Relaxed point defects in CaLu2S4 (Pnma)

Each is one defect in a periodic cell, named by the atoms that it adds and removes. Nearby atoms may have rearranged, and its site needn't be the most stable one. Unless it was free, the lattice is the bulk crystal's, which may come from another functional.

Ca in place of one S atom (Ca13Lu24S47, charge +4), relaxed in r2SCAN:
84
Lattice="0 -11.4713 0 -12.7554 0 0 0 0 -12.9504" pbc="T T T"
S -3.242 -6.694 -12.61
S -3.241 -2.867 -12.611
S -3.121 -10.517 -12.517
Ca -10.945 -10.516 -11.939
Lu -4.927 -8.566 -11.894
Ca -11.002 -6.64 -11.937
Lu -5.027 -4.779 -11.891
Ca -11.001 -2.92 -11.934
Lu -4.927 -0.994 -11.894
S -6.694 -10.517 -11.614
S -6.777 -6.712 -11.383
S -0.387 -4.781 -11.393
S -6.777 -2.847 -11.382
S -0.208 -8.561 -10.987
S -0.207 -0.999 -10.985
Lu -1.949 -6.62 -10.313
Lu -1.947 -2.94 -10.314
Lu -1.917 -10.517 -10.214
S -9.697 -8.694 -10.083
S -9.698 -0.866 -10.081
S -10.037 -4.781 -9.767
S -3.618 -8.612 -9.52
S -3.71 -4.78 -9.55
S -3.618 -0.949 -9.52
Lu -7.93 -10.516 -9.41
Lu -8.25 -6.692 -9.06
Lu -8.25 -2.869 -9.059
Lu -11.749 -8.286 -8.572
Lu -11.748 -1.273 -8.564
S -0.66 -6.488 -7.961
S -0.661 -3.073 -7.961
S -6.843 -8.661 -7.92
S -6.87 -4.781 -7.888
S -6.844 -0.9 -7.919
S -0.096 -10.513 -7.817
Ca -4.723 -10.516 -7.456
Ca -4.708 -6.683 -7.53
Ca -4.707 -2.877 -7.531
Lu -11.418 -4.78 -7.409
S -9.951 -7.053 -6.953
S -9.948 -2.513 -6.953
S -3.082 -8.608 -6.108
S -3.105 -4.78 -6.075
S -3.082 -0.951 -6.108
Ca -10.946 -10.506 -5.785
Ca -7.9 -8.447 -5.293
Lu -1.392 -6.677 -5.336
Ca -8.028 -4.779 -5.28
Lu -1.39 -2.882 -5.334
Ca -7.902 -1.113 -5.291
Lu -1.536 -10.516 -5.211
S -5.945 -6.652 -4.907
S -12.308 -4.781 -4.877
S -5.945 -2.908 -4.908
S -6.013 -10.515 -4.834
S -12.476 -8.634 -4.703
S -12.47 -0.924 -4.713
Lu -4.496 -8.578 -3.817
Lu -4.448 -4.779 -3.789
Lu -4.498 -0.982 -3.818
S -9.263 -10.515 -3.681
S -9.143 -6.683 -3.4
S -9.143 -2.877 -3.398
S -2.847 -10.517 -2.975
S -2.755 -6.696 -3.042
S -2.755 -2.862 -3.042
Lu -10.855 -4.779 -2.586
Lu -10.898 -8.552 -2.543
Lu -10.901 -1.006 -2.547
S -5.875 -8.58 -1.527
S -12.338 -6.688 -1.462
S -5.907 -4.781 -1.515
S -12.337 -2.871 -1.462
S -5.874 -0.98 -1.527
S -12.33 -10.515 -1.411
Lu -7.643 -10.516 -1.24
Ca -1.671 -8.599 -1.152
Ca -1.67 -0.963 -1.15
Lu -7.679 -6.689 -1.067
Lu -7.678 -2.871 -1.066
Ca -1.65 -4.78 -1.048
S -9.358 -8.645 -0.428
S -9.36 -0.914 -0.431
S -9.395 -4.779 -0.334

Ca in place of one S atom (Ca13Lu24S47, charge +3, atomic moments summing to 0.3 μB), loosely relaxed in r2SCAN:
84
Lattice="0 -11.4713 0 -12.7554 0 0 0 0 -12.9504" pbc="T T T"
S -3.232 -6.719 -12.595
S -3.231 -2.841 -12.59
S -3.123 -10.515 -12.507
Ca -10.944 -10.52 -11.924
Lu -4.946 -8.593 -11.861
Ca -10.993 -6.639 -11.921
Lu -4.996 -4.78 -11.9
Ca -10.995 -2.918 -11.917
Lu -4.947 -0.964 -11.86
S -6.747 -10.515 -11.491
S -6.765 -6.696 -11.411
S -0.38 -4.778 -11.393
S -6.764 -2.864 -11.412
S -0.177 -8.575 -10.947
S -0.172 -0.983 -10.93
Lu -1.917 -6.63 -10.3
Lu -1.913 -2.926 -10.293
Lu -1.892 -10.517 -10.188
S -9.689 -8.644 -10.122
S -9.695 -0.928 -10.111
S -10.016 -4.789 -9.808
S -3.676 -4.779 -9.553
S -3.6 -8.603 -9.515
S -3.602 -0.957 -9.514
Lu -8.074 -10.521 -9.225
Lu -8.232 -6.688 -9.087
Lu -8.231 -2.888 -9.089
Lu -11.675 -8.372 -8.505
Lu -11.664 -1.181 -8.463
S -6.791 -8.622 -7.961
S -0.611 -6.541 -7.956
S -6.792 -0.948 -7.961
S -6.832 -4.787 -7.929
S -0.602 -3.024 -7.95
S -0.251 -10.504 -7.797
Ca -4.725 -10.518 -7.494
Ca -4.701 -6.681 -7.534
Ca -4.702 -2.882 -7.533
Lu -11.408 -4.789 -7.45
S -9.893 -6.962 -6.948
S -9.878 -2.636 -6.95
S -3.099 -8.604 -6.107
S -3.099 -4.777 -6.087
S -3.096 -0.958 -6.108
Ca -10.926 -10.472 -5.779
Ca -7.942 -8.49 -5.38
Ca -8.102 -4.777 -5.365
Ca -7.958 -1.07 -5.384
Lu -1.396 -6.681 -5.344
Lu -1.387 -2.876 -5.338
Lu -1.544 -10.517 -5.233
S -6.019 -10.517 -4.871
S -5.986 -6.659 -4.915
S -12.316 -4.783 -4.891
S -5.99 -2.898 -4.915
S -12.494 -8.625 -4.684
S -12.456 -0.927 -4.74
Lu -4.526 -8.579 -3.833
Lu -4.484 -4.777 -3.818
Lu -4.527 -0.982 -3.835
S -9.267 -10.51 -3.624
S -9.155 -6.689 -3.409
S -9.155 -2.869 -3.409
S -2.78 -6.691 -3.054
S -2.776 -2.865 -3.053
S -2.868 -10.518 -2.988
Lu -10.86 -4.778 -2.595
Lu -10.899 -8.55 -2.533
Lu -10.902 -1.003 -2.549
S -5.868 -8.599 -1.511
S -12.348 -6.681 -1.451
S -5.899 -4.779 -1.52
S -12.35 -2.871 -1.459
S -5.867 -0.959 -1.511
S -12.338 -10.518 -1.397
Ca -1.687 -8.602 -1.178
Ca -1.691 -0.958 -1.168
Lu -7.646 -10.515 -1.148
Lu -7.674 -6.695 -1.095
Lu -7.675 -2.863 -1.095
Ca -1.668 -4.779 -1.047
S -9.365 -8.632 -0.42
S -9.386 -4.777 -0.353
S -9.369 -0.925 -0.427

Lu in place of one S atom (Ca12Lu25S47, charge +1, atomic moments summing to 1.1 μB), relaxed in r2SCAN:
84
Lattice="0 -11.4713 0 -12.7554 0 0 0 0 -12.9504" pbc="T T T"
S -3.221 -10.491 -12.665
S -3.195 -2.984 -12.671
S -3.315 -6.759 -12.613
Lu -4.751 -1.013 -12.078
Lu -5.047 -8.688 -11.896
Ca -11.077 -6.699 -11.859
Lu -4.971 -4.828 -11.905
Ca -11.116 -2.897 -11.862
Ca -11.124 -10.454 -11.846
S -0.405 -8.597 -11.419
S -6.805 -6.743 -11.386
S -0.394 -4.812 -11.417
S -6.741 -2.877 -11.414
S -0.368 -0.962 -11.411
Lu -7.788 -0.537 -11.227
Lu -1.872 -10.524 -10.345
Lu -1.905 -6.71 -10.349
Lu -1.861 -2.887 -10.346
S -10.071 -8.533 -9.789
S -10.022 -4.761 -9.84
S -9.998 -0.913 -9.805
S -3.64 -8.638 -9.59
S -3.614 -4.782 -9.58
S -3.599 -0.971 -9.636
Lu -8.287 -6.656 -9.081
Lu -8.337 -2.947 -8.953
Lu -8.448 -10.287 -8.717
S -6.833 -0.876 -8.251
S -0.455 -10.502 -8.008
S -6.773 -8.522 -7.956
S -0.484 -6.66 -7.996
S -6.779 -4.77 -7.992
S -0.446 -2.865 -8.007
Ca -4.706 -10.499 -7.631
Ca -4.681 -6.666 -7.572
Ca -4.696 -2.845 -7.626
Lu -11.482 -8.55 -7.469
Lu -11.429 -4.783 -7.507
Lu -11.448 -0.944 -7.499
S -9.692 -6.671 -6.785
S -9.714 -2.853 -6.751
S -9.839 -10.495 -6.613
S -3.083 -8.59 -6.166
S -3.091 -4.762 -6.155
S -3.084 -0.942 -6.19
Lu -1.384 -10.501 -5.419
Lu -1.383 -6.673 -5.392
Ca -8.043 -4.783 -5.361
Lu -1.383 -2.867 -5.422
Ca -8.042 -0.952 -5.378
Ca -8.055 -8.552 -5.327
S -5.995 -10.51 -4.958
S -5.977 -2.845 -5.003
S -12.364 -8.583 -4.885
S -5.966 -6.676 -4.949
S -12.333 -4.766 -4.924
S -12.357 -0.956 -4.911
Lu -4.475 -8.596 -3.9
Lu -4.49 -4.762 -3.882
Lu -4.468 -0.951 -3.913
S -9.166 -10.533 -3.417
S -9.128 -2.851 -3.376
S -9.115 -6.689 -3.349
S -2.758 -10.51 -3.118
S -2.771 -6.681 -3.098
S -2.758 -2.859 -3.116
Lu -10.844 -8.603 -2.583
Lu -10.854 -4.784 -2.61
Lu -10.889 -0.956 -2.646
S -5.879 -8.543 -1.558
S -5.909 -1.008 -1.605
S -12.318 -10.526 -1.52
S -12.311 -6.701 -1.522
S -5.915 -4.81 -1.54
S -12.313 -2.865 -1.524
Lu -7.597 -10.46 -1.302
Ca -1.655 -8.599 -1.12
Ca -1.641 -4.825 -1.118
Lu -7.688 -2.929 -1.135
Ca -1.627 -0.973 -1.126
Lu -7.729 -6.696 -1.015
S -9.38 -8.66 -0.326
S -9.438 -4.765 -0.322
S -9.356 -0.917 -0.329

Lu in place of one S atom (Ca12Lu25S47, charge +3), loosely relaxed in r2SCAN:
84
Lattice="0 -11.4713 0 -12.7554 0 0 0 0 -12.9504" pbc="T T T"
S -3.221 -6.718 -12.575
S -3.22 -2.842 -12.574
S -3.125 -10.515 -12.48
Ca -10.949 -10.517 -11.94
Ca -10.994 -6.643 -11.923
Lu -4.985 -4.779 -11.885
Ca -10.993 -2.915 -11.922
Lu -4.935 -8.588 -11.811
Lu -4.934 -0.97 -11.811
S -6.732 -10.516 -11.371
S -6.76 -6.688 -11.421
S -0.366 -4.779 -11.403
S -6.76 -2.869 -11.422
S -0.154 -8.599 -10.93
S -0.154 -0.961 -10.932
Lu -1.877 -6.639 -10.284
Lu -1.875 -2.918 -10.282
Lu -1.872 -10.517 -10.162
S -9.668 -8.608 -10.17
S -9.67 -0.953 -10.168
S -10.011 -4.78 -9.837
S -3.578 -8.595 -9.49
S -3.642 -4.779 -9.548
S -3.58 -0.965 -9.489
Lu -8.22 -10.516 -9.064
Lu -8.221 -6.666 -9.108
Lu -8.22 -2.895 -9.108
Lu -11.572 -8.448 -8.452
Lu -11.572 -1.112 -8.445
S -6.783 -8.606 -7.985
S -6.786 -0.954 -7.981
S -0.558 -6.595 -7.949
S -6.807 -4.781 -7.946
S -0.557 -2.968 -7.948
S -0.316 -10.513 -7.746
Ca -4.751 -10.516 -7.517
Ca -4.715 -6.679 -7.543
Lu -11.409 -4.783 -7.478
Ca -4.715 -2.88 -7.544
S -9.852 -6.894 -6.955
S -9.852 -2.672 -6.958
S -3.127 -8.593 -6.095
S -3.113 -4.779 -6.1
S -3.127 -0.969 -6.096
Lu -11.048 -10.51 -5.76
Ca -7.983 -8.5 -5.455
Lu -1.413 -6.662 -5.371
Ca -8.119 -4.779 -5.402
Lu -1.411 -2.898 -5.368
Ca -7.989 -1.061 -5.449
Lu -1.632 -10.518 -5.243
S -6.047 -10.516 -4.87
S -6.006 -6.663 -4.912
S -12.326 -4.781 -4.897
S -6.006 -2.897 -4.913
S -12.467 -8.642 -4.763
S -12.457 -0.92 -4.776
S -9.381 -10.514 -3.793
Lu -4.561 -8.577 -3.818
Lu -4.499 -4.78 -3.823
Lu -4.561 -0.983 -3.819
S -9.157 -6.696 -3.416
S -9.155 -2.863 -3.416
S -2.781 -6.696 -3.063
S -2.78 -2.863 -3.063
S -2.884 -10.516 -2.974
Lu -10.896 -8.55 -2.551
Lu -10.853 -4.778 -2.607
Lu -10.895 -1.009 -2.554
S -5.846 -8.601 -1.47
S -12.353 -6.692 -1.477
S -5.878 -4.781 -1.517
S -12.355 -2.865 -1.48
S -5.847 -0.957 -1.47
S -12.344 -10.517 -1.428
Ca -1.703 -8.602 -1.14
Lu -7.66 -6.691 -1.103
Ca -1.675 -4.78 -1.055
Lu -7.66 -2.87 -1.104
Ca -1.704 -0.958 -1.137
Lu -7.555 -10.515 -0.929
S -9.358 -8.645 -0.455
S -9.357 -0.913 -0.457
S -9.385 -4.779 -0.368

Lu in place of one S atom (Ca12Lu25S47, charge +5), relaxed in r2SCAN:
84
Lattice="0 -11.4713 0 -12.7554 0 0 0 0 -12.9504" pbc="T T T"
S -3.236 -10.544 -12.526
S -3.277 -6.723 -12.529
S -3.234 -2.95 -12.533
Ca -11.187 -10.507 -12.003
Ca -11.167 -2.963 -12.009
Ca -11.066 -6.733 -11.874
Lu -4.93 -8.609 -11.762
Lu -4.961 -4.864 -11.806
Lu -7.891 -0.644 -11.815
Lu -4.649 -1.021 -11.688
S -0.365 -8.622 -11.395
S -0.357 -4.831 -11.395
S -6.797 -6.748 -11.319
S -6.777 -2.843 -11.275
S -0.29 -1.003 -11.285
S -6.303 -10.625 -10.554
Lu -1.766 -10.517 -10.267
Lu -1.816 -6.703 -10.274
Lu -1.777 -2.951 -10.248
S -9.66 -0.863 -9.937
S -10.028 -8.51 -9.838
S -10.05 -4.829 -9.841
S -3.507 -8.595 -9.493
S -3.574 -4.806 -9.506
S -3.493 -1.02 -9.372
Lu -8.392 -3.122 -9.113
Lu -8.385 -10.162 -8.956
Lu -8.236 -6.658 -9.004
S -6.742 -4.711 -7.991
S -0.471 -10.49 -7.93
S -0.458 -6.679 -7.931
S -0.471 -2.878 -7.918
S -6.75 -8.56 -7.824
Ca -4.505 -10.394 -7.673
Lu -11.48 -0.944 -7.563
Lu -11.463 -8.568 -7.454
Ca -4.642 -6.674 -7.487
Lu -11.447 -4.784 -7.46
Ca -4.506 -2.976 -7.478
S -9.644 -2.791 -6.886
S -9.675 -10.566 -6.832
S -9.694 -6.665 -6.77
S -3.119 -8.61 -6.05
S -3.074 -4.786 -6.044
S -3.182 -0.911 -6.029
Ca -8.142 -8.541 -5.354
Ca -8.053 -4.795 -5.376
Lu -1.401 -10.494 -5.303
Lu -1.361 -6.691 -5.315
Lu -1.395 -2.876 -5.303
Ca -8.226 -1.013 -5.218
S -12.355 -0.962 -5.036
S -12.325 -8.604 -4.89
S -5.997 -6.677 -4.889
S -12.319 -4.767 -4.899
S -6.034 -2.796 -4.928
S -6.244 -10.517 -4.458
Lu -4.497 -8.548 -3.772
Lu -4.531 -4.779 -3.806
Lu -4.496 -0.96 -3.776
S -9.496 -10.597 -3.633
S -9.254 -2.939 -3.462
S -9.111 -6.785 -3.283
S -2.818 -10.52 -3.014
S -2.779 -6.672 -3.03
S -2.839 -2.852 -3.007
Lu -11.097 -1.046 -2.734
Lu -10.904 -8.654 -2.561
Lu -10.902 -4.896 -2.606
Lu -7.54 -10.361 -1.989
S -12.426 -10.573 -1.553
S -12.433 -2.967 -1.58
S -12.346 -6.766 -1.474
S -5.913 -4.799 -1.451
S -5.787 -8.556 -1.406
Lu -7.798 -3.031 -1.313
Ca -1.698 -8.627 -1.066
Ca -1.687 -4.853 -1.062
S -6.141 -0.886 -1.099
Lu -7.693 -6.762 -0.973
Ca -1.674 -1.004 -1.037
S -9.607 -1.07 -0.568
S -9.201 -8.925 -0.386
S -9.423 -4.822 -0.324

Lu in place of one S atom (Ca12Lu25S47, charge +2, atomic moments summing to 0.6 μB), relaxed in r2SCAN:
84
Lattice="0 -11.4713 0 -12.7554 0 0 0 0 -12.9504" pbc="T T T"
S -3.221 -10.498 -12.659
S -3.203 -2.981 -12.662
S -3.323 -6.763 -12.607
Lu -4.704 -1.019 -12.066
Ca -11.144 -10.457 -11.854
Lu -5.042 -8.686 -11.881
Ca -11.072 -6.702 -11.855
Lu -4.976 -4.858 -11.892
Ca -11.115 -2.906 -11.871
S -0.41 -8.596 -11.427
S -6.808 -6.741 -11.387
S -0.397 -4.817 -11.424
S -6.755 -2.838 -11.406
S -0.375 -0.973 -11.417
Lu -7.8 -0.489 -11.256
Lu -1.855 -10.524 -10.332
Lu -1.898 -6.712 -10.337
Lu -1.846 -2.898 -10.327
S -10.061 -8.544 -9.793
S -10.018 -4.759 -9.842
S -9.986 -0.914 -9.818
S -3.635 -8.645 -9.589
S -3.616 -4.785 -9.583
S -3.594 -0.975 -9.634
Lu -8.292 -6.656 -9.069
Lu -8.336 -2.948 -8.941
Lu -8.445 -10.288 -8.7
S -6.83 -0.876 -8.263
S -0.454 -10.497 -8.005
S -6.77 -8.524 -7.956
S -0.482 -6.66 -7.997
S -6.775 -4.77 -7.997
S -0.446 -2.861 -8.004
Ca -4.709 -10.497 -7.615
Ca -4.679 -6.666 -7.561
Ca -4.696 -2.846 -7.614
Lu -11.48 -8.547 -7.469
Lu -11.43 -4.781 -7.508
Lu -11.459 -0.94 -7.491
S -9.693 -6.666 -6.783
S -9.716 -2.844 -6.751
S -9.841 -10.494 -6.611
S -3.086 -8.587 -6.161
S -3.094 -4.759 -6.15
S -3.09 -0.939 -6.185
Lu -1.391 -10.494 -5.413
Lu -1.382 -6.668 -5.391
Ca -8.04 -4.78 -5.366
Lu -1.388 -2.866 -5.418
Ca -8.044 -0.956 -5.383
Ca -8.056 -8.546 -5.331
S -5.98 -2.843 -4.99
S -6.007 -10.509 -4.932
S -12.363 -8.58 -4.887
S -5.969 -6.673 -4.94
S -12.333 -4.762 -4.919
S -12.365 -0.954 -4.917
Lu -4.475 -8.591 -3.895
Lu -4.492 -4.761 -3.878
Lu -4.469 -0.95 -3.91
S -9.197 -10.537 -3.448
S -9.117 -6.694 -3.352
S -9.134 -2.85 -3.378
S -2.764 -10.51 -3.109
S -2.77 -6.677 -3.093
S -2.76 -2.858 -3.108
Lu -10.903 -0.96 -2.668
Lu -10.85 -8.602 -2.593
Lu -10.853 -4.791 -2.615
S -5.901 -1.003 -1.573
S -12.317 -10.526 -1.523
S -5.87 -8.555 -1.542
S -12.31 -6.704 -1.516
S -5.915 -4.81 -1.524
S -12.311 -2.87 -1.524
Lu -7.607 -10.459 -1.385
Lu -7.69 -2.928 -1.153
Ca -1.603 -0.97 -1.154
Ca -1.652 -8.6 -1.131
Ca -1.632 -4.829 -1.132
Lu -7.729 -6.707 -1.031
S -9.364 -8.687 -0.33
S -9.422 -4.768 -0.325
S -9.358 -0.906 -0.346

Lu in place of one S atom (Ca12Lu25S47, charge +4, atomic moments summing to 0.3 μB), loosely relaxed in r2SCAN:
84
Lattice="0 -11.4713 0 -12.7554 0 0 0 0 -12.9504" pbc="T T T"
S -3.219 -6.707 -12.589
S -3.218 -2.852 -12.588
S -3.116 -10.516 -12.496
Ca -10.953 -10.517 -11.936
Ca -10.994 -6.637 -11.932
Lu -4.994 -4.778 -11.888
Ca -10.992 -2.922 -11.929
Lu -4.916 -8.568 -11.841
Lu -4.916 -0.991 -11.841
S -6.697 -10.516 -11.458
S -6.762 -6.696 -11.412
S -0.373 -4.78 -11.4
S -6.763 -2.862 -11.411
S -0.171 -8.583 -10.936
S -0.17 -0.977 -10.931
Lu -1.908 -6.628 -10.292
Lu -1.906 -2.931 -10.291
Lu -1.9 -10.516 -10.197
S -9.677 -8.642 -10.138
S -9.68 -0.919 -10.135
S -10.024 -4.782 -9.807
S -3.587 -8.603 -9.497
S -3.671 -4.78 -9.546
S -3.587 -0.957 -9.497
Lu -8.073 -10.517 -9.233
Lu -8.228 -6.675 -9.1
Lu -8.229 -2.887 -9.099
Lu -11.642 -8.355 -8.505
Lu -11.639 -1.204 -8.493
S -6.797 -8.621 -7.971
S -6.798 -0.941 -7.969
S -0.605 -6.547 -7.95
S -6.836 -4.78 -7.928
S -0.604 -3.013 -7.948
S -0.163 -10.513 -7.735
Ca -4.745 -10.516 -7.497
Ca -4.717 -6.679 -7.544
Lu -11.416 -4.781 -7.45
Ca -4.715 -2.881 -7.545
S -9.894 -6.954 -6.955
S -9.89 -2.613 -6.954
S -3.109 -8.601 -6.101
S -3.11 -4.78 -6.094
S -3.107 -0.958 -6.102
Lu -11.077 -10.51 -5.721
Ca -7.955 -8.486 -5.412
Lu -1.418 -6.66 -5.357
Ca -8.095 -4.78 -5.362
Lu -1.417 -2.9 -5.354
Ca -7.959 -1.074 -5.408
Lu -1.631 -10.516 -5.211
S -6.042 -10.515 -4.852
S -5.991 -6.657 -4.915
S -12.326 -4.781 -4.892
S -5.992 -2.903 -4.917
S -12.467 -8.648 -4.73
S -12.46 -0.913 -4.743
S -9.373 -10.514 -3.786
Lu -4.553 -8.568 -3.819
Lu -4.491 -4.779 -3.812
Lu -4.554 -0.992 -3.82
S -9.154 -6.698 -3.413
S -9.153 -2.861 -3.413
S -2.775 -6.696 -3.061
S -2.775 -2.862 -3.06
S -2.891 -10.517 -2.969
Lu -10.849 -4.779 -2.602
Lu -10.892 -8.543 -2.52
Lu -10.894 -1.015 -2.525
S -5.842 -8.594 -1.484
S -12.35 -6.688 -1.472
S -5.886 -4.781 -1.515
S -12.35 -2.87 -1.474
S -5.841 -0.965 -1.484
S -12.339 -10.516 -1.418
Ca -1.694 -8.599 -1.155
Ca -1.694 -0.962 -1.152
Lu -7.659 -6.695 -1.1
Ca -1.667 -4.78 -1.057
Lu -7.658 -2.866 -1.099
Lu -7.564 -10.515 -1.026
S -9.346 -8.652 -0.439
S -9.378 -4.779 -0.361
S -9.347 -0.906 -0.443

Lu in place of one Ca atom (Ca23Lu49S96, charge +1), relaxed in r2SCAN:
168
Lattice="-12.7554 -11.4713 0 12.7554 -11.4713 0 0 -11.4713 12.9504" pbc="T T T"
S -3.285 -18.17 0.336
S -3.3 -14.34 0.337
S 9.473 -14.331 0.338
S -3.304 -10.515 0.331
S 9.463 -10.513 0.332
S -3.302 -6.691 0.335
Lu 1.666 -21.985 1.078
Ca 1.672 -18.137 1.079
Lu -5.017 -16.254 1.061
Lu 7.74 -16.247 1.063
Ca 1.673 -14.332 1.081
Lu -5.015 -12.425 1.063
Lu 7.737 -12.423 1.057
Ca 1.673 -10.514 1.078
Lu -5.019 -8.606 1.063
Lu 7.734 -8.604 1.058
Ca 1.673 -6.698 1.081
Ca 1.671 -2.892 1.08
S -0.338 -23.838 1.512
S -0.338 -20.132 1.511
S -6.814 -18.161 1.526
S 5.934 -18.165 1.527
S -0.4 -16.259 1.527
S -6.819 -14.336 1.528
S 5.944 -14.338 1.524
S -0.403 -12.427 1.528
S -6.818 -10.516 1.525
S 5.942 -10.514 1.528
S -0.403 -8.6 1.527
S -0.4 -4.773 1.525
Lu -1.899 -21.984 2.615
Lu -1.875 -18.165 2.609
Lu -1.878 -14.339 2.612
Lu 10.886 -14.337 2.609
Lu -1.884 -10.512 2.605
Lu -1.882 -6.692 2.609
S 2.727 -20.137 3.041
S -10.028 -12.364 3.042
S 2.759 -16.261 3.083
S -9.995 -16.243 3.083
S 2.765 -12.429 3.088
S 2.763 -8.602 3.089
S -3.6 -20.075 3.37
S -3.602 -16.265 3.373
S 9.155 -16.235 3.373
S -3.613 -12.429 3.375
S 9.159 -12.426 3.368
S -3.615 -8.599 3.375
Lu 4.487 -18.168 3.84
Lu -8.267 -14.336 3.837
Lu 4.493 -14.343 3.846
Lu 4.507 -21.987 3.857
Lu -8.264 -18.161 3.854
Lu 4.495 -10.515 3.857
S -0.435 -25.803 4.926
S -0.453 -21.984 4.932
S -6.776 -20.07 4.93
S 5.969 -20.073 4.923
S -0.439 -18.167 4.926
S 5.97 -16.265 4.92
S -6.786 -16.237 4.921
S -0.434 -14.338 4.938
S -6.787 -12.429 4.922
S 5.98 -12.433 4.927
S -0.432 -10.517 4.931
S -0.436 -6.69 4.937
Lu 1.344 -23.884 5.41
Ca -4.711 -21.988 5.388
Lu 1.343 -20.083 5.408
Ca -4.706 -18.157 5.383
Ca 8.052 -18.162 5.381
Lu 1.357 -16.254 5.399
Lu -11.397 -16.247 5.399
Ca -4.703 -14.339 5.38
Ca 8.05 -14.343 5.381
Lu 1.365 -12.429 5.399
Ca -4.703 -10.515 5.377
Lu 1.359 -8.602 5.4
S 3.076 -21.984 6.121
S -9.678 -18.158 6.132
S 3.072 -18.181 6.106
S -9.682 -14.319 6.105
S 3.081 -14.344 6.13
S 3.078 -10.514 6.133
S -3.082 -23.9 6.808
S -3.085 -20.073 6.809
S 9.677 -20.074 6.807
S 9.681 -16.25 6.807
S -3.075 -16.249 6.807
S -3.075 -12.429 6.805
Lu -1.356 -25.809 7.537
Lu -1.367 -21.985 7.541
Lu -1.362 -18.164 7.538
Lu 11.398 -18.162 7.541
Ca 4.702 -16.257 7.549
Ca -8.056 -16.244 7.55
Lu -1.353 -14.339 7.54
Lu -1.362 -10.516 7.519
Ca 4.703 -23.895 7.554
Ca -8.052 -20.075 7.554
Ca 4.703 -20.077 7.554
Ca 4.704 -12.427 7.553
S 0.442 -27.722 8.001
S 0.437 -23.893 8.001
S -5.986 -21.987 8.007
S 6.784 -21.987 8.001
S 0.435 -20.077 7.999
S -5.985 -18.158 8
S 6.778 -18.165 8.002
S 0.442 -16.253 8
S -5.978 -14.336 8.001
S 6.772 -14.342 7.999
S 0.438 -12.417 8.017
S 0.434 -8.612 8.017
Lu -4.499 -23.902 9.081
Lu -4.504 -20.072 9.082
Lu 8.261 -20.074 9.082
Lu -4.496 -16.25 9.078
Lu 8.26 -16.248 9.078
Lu -4.491 -12.43 9.079
S 3.613 -25.816 9.557
S -9.153 -21.988 9.574
S 3.615 -21.986 9.558
S -9.145 -18.181 9.585
S 3.612 -18.155 9.556
S 3.613 -14.321 9.586
S -2.765 -25.809 9.849
S -2.769 -18.164 9.849
S -2.774 -21.986 9.851
S 10.016 -21.987 9.85
S 9.989 -18.161 9.852
S -2.764 -14.341 9.851
Lu 1.882 -27.721 10.331
Lu 1.885 -23.898 10.33
Lu -10.879 -20.071 10.321
Lu 1.884 -20.075 10.326
Lu 1.88 -16.251 10.33
Lu 1.877 -12.433 10.325
S 0.401 -29.639 11.415
S 0.403 -25.811 11.409
S -5.962 -23.901 11.413
S 6.819 -23.901 11.408
S 0.401 -21.986 11.404
S -5.963 -20.073 11.413
S 6.817 -20.07 11.409
S 0.402 -18.162 11.408
S -5.949 -16.266 11.413
S 6.807 -16.236 11.412
S 0.4 -14.334 11.415
S -12.312 -21.987 11.535
Ca -1.684 -31.544 11.841
Ca -1.684 -12.428 11.842
Ca -1.674 -27.719 11.853
Lu -7.744 -25.812 11.899
Lu 5.021 -25.813 11.873
Ca -1.673 -23.898 11.855
Lu -7.733 -21.988 11.876
Lu 5.019 -21.985 11.873
Ca -1.674 -20.074 11.854
Lu -7.746 -18.162 11.896
Lu 5.018 -18.158 11.873
Ca -1.675 -16.254 11.852
S 3.295 -27.725 12.608
S 3.302 -23.9 12.602
S -9.511 -20.126 12.648
S 3.301 -20.072 12.601
S 3.294 -16.247 12.608
S -9.51 -23.847 12.65
